Relaxed surfaces of SrSm2S2F4 (C2/m)

Miller indices refer to the conventional cell with roughly a = 20.1 Å, b = 3.9 Å, c = 3.9 Å, beta = 93.2°. A slab's termination, or an adsorbate's site, needn't be the most stable one. Unless it was free, the lattice is the bulk crystal's, which may come from another functional.

A (001) slab (12 F, 6 S, 6 Sm and 3 Sr atoms), relaxed in PBEsol:
27
Lattice="3.9135 0 0 -1.9568 10.0436 0 0 0 25.4923" pbc="T T F"
F 0 3.715 6.995
F 1.957 1.514 7.632
S 1.957 6.706 7.758
Sm 1.957 3.843 8.095
Sr 0 0.243 8.433
F 0 9.084 9.123
Sm 0 6.845 9.708
S 0 2.862 9.985
F 1.957 5.189 10.079
S 1.957 7.959 11.505
F 0 5.454 11.822
F 1.957 1.645 11.98
Sm 1.957 3.893 11.972
Sr 0 0.528 12.746
Sm 0 7.205 13.52
F 0 9.453 13.512
F 1.957 5.645 13.67
S 0 3.14 13.988
F 0 5.91 15.413
S 1.957 8.237 15.507
Sm 1.957 4.254 15.784
F 1.957 2.015 16.369
Sr 0 0.813 17.059
Sm 0 7.256 17.397
S 0 4.393 17.734
F 0 9.585 17.86
F 1.957 7.384 18.497

A (100) slab (16 F, 8 S, 8 Sm and 4 Sr atoms), relaxed in PBEsol with the first 18 atoms held:
36
Lattice="3.9135 0 0 0 7.7608 0 0 0 34.0789" pbc="T T F"
Sm 0 1.315 12.401
Sm 0 5.195 12.401
F 1.957 1.312 13.931
F 0 3.251 13.934
F 1.957 5.193 13.931
F 0 7.131 13.934
Sm 1.957 3.248 15.464
Sm 1.957 7.129 15.464
S 0 1.325 16.329
S 0 5.206 16.329
F 1.957 3.18 17.75
F 1.957 7.061 17.75
Sr 0 0 18.943
Sr 0 3.88 18.943
F 1.957 0.7 20.135
F 1.957 4.581 20.135
S 0 2.555 21.557
S 0 6.435 21.557
F 2.674 3.177 7.886
F 1.24 7.057 7.886
Sr 1.964 1.231 8.917
Sr 1.949 5.111 8.917
F 0.009 1.313 10.121
F 3.905 5.194 10.121
S 1.949 3.251 11.493
S 1.964 7.132 11.493
Sm 1.957 0.633 22.421
Sm 1.957 4.513 22.421
F 0 0.629 23.948
F 1.957 2.569 23.946
F 0 4.51 23.948
F 1.957 6.449 23.946
Sm 0 2.57 25.476
Sm 0 6.45 25.476
S 1.957 0.63 26.398
S 1.957 4.51 26.398

A (20-1) slab (12 F, 6 S, 6 Sm and 3 Sr atoms), relaxed in PBEsol:
27
Lattice="3.9135 0 0 -1.9568 10.5182 0 0 0 26.1319" pbc="T T F"
F 1.957 8.657 7.948
S 0 5.59 7.964
F 1.957 2.83 8.715
F 1.957 0.004 8.82
Sr 0 1.424 8.963
Sm 0 8.138 8.965
Sm 1.957 4.872 9.794
F 0 6.251 10.64
S 1.957 8.484 11.015
S 0 3.194 11.257
F 1.957 5.577 12.227
F 1.957 1.305 12.671
Sm 0 7.055 12.778
Sr 0 0 13.066
Sm 1.957 3.463 13.354
F 0 9.213 13.461
F 0 4.941 13.905
S 1.957 7.324 14.875
S 0 2.035 15.117
F 1.957 4.267 15.492
Sm 0 5.646 16.338
Sm 1.957 2.38 17.167
Sr 1.957 9.094 17.169
F 0 10.514 17.312
F 0 7.689 17.417
F 0 1.861 18.184
S 1.957 4.928 18.168

A (311) slab (20 F, 10 S, 10 Sm and 5 Sr atoms), relaxed in PBEsol:
45
Lattice="5.5112 0 0 -1.8233 11.0333 0 0 0 26.6947" pbc="T T F"
F 3.859 0.397 7.629
S 4.57 4.961 8.145
Sm 1.814 5.773 8.136
Sr -0.001 1.982 8.316
F 1.871 3.534 8.366
F 0.591 7.702 8.422
F 3.103 7.688 8.428
S -0.822 10.406 8.733
Sm 1.895 9.688 8.98
Sm -0.897 7.05 10.216
F 0.936 2.017 10.482
Sr 2.914 3.375 10.715
S 1.816 6.062 10.759
F 0.562 8.885 10.929
F 3.218 8.883 10.917
S 3.778 0.638 10.971
F 4.607 4.997 11.201
Sm -0.821 10.915 11.43
Sm 1.907 8.154 12.816
F 3.759 3.111 12.918
S -0.864 7.383 13.169
Sr 0.094 4.613 13.347
F 0.589 10.135 13.348
F 3.286 10.125 13.346
S 1.051 1.843 13.526
F 1.94 6.115 13.776
Sm 3.792 1.072 13.878
Sm -0.815 9.345 15.264
F 1.092 4.23 15.493
S 1.921 8.588 15.724
F 2.481 0.344 15.777
F 5.137 0.342 15.766
S 3.883 3.165 15.936
Sr 2.785 5.851 15.98
F -0.749 7.21 16.213
Sm 1.084 2.177 16.479
Sm 1.98 10.572 17.714
S -0.814 9.854 17.961
F 2.596 1.538 18.267
F 5.108 1.525 18.272
F 3.828 5.693 18.329
Sr 0.189 7.245 18.379
S 1.128 4.266 18.549
Sm 3.885 3.454 18.559
F 1.84 8.83 19.065
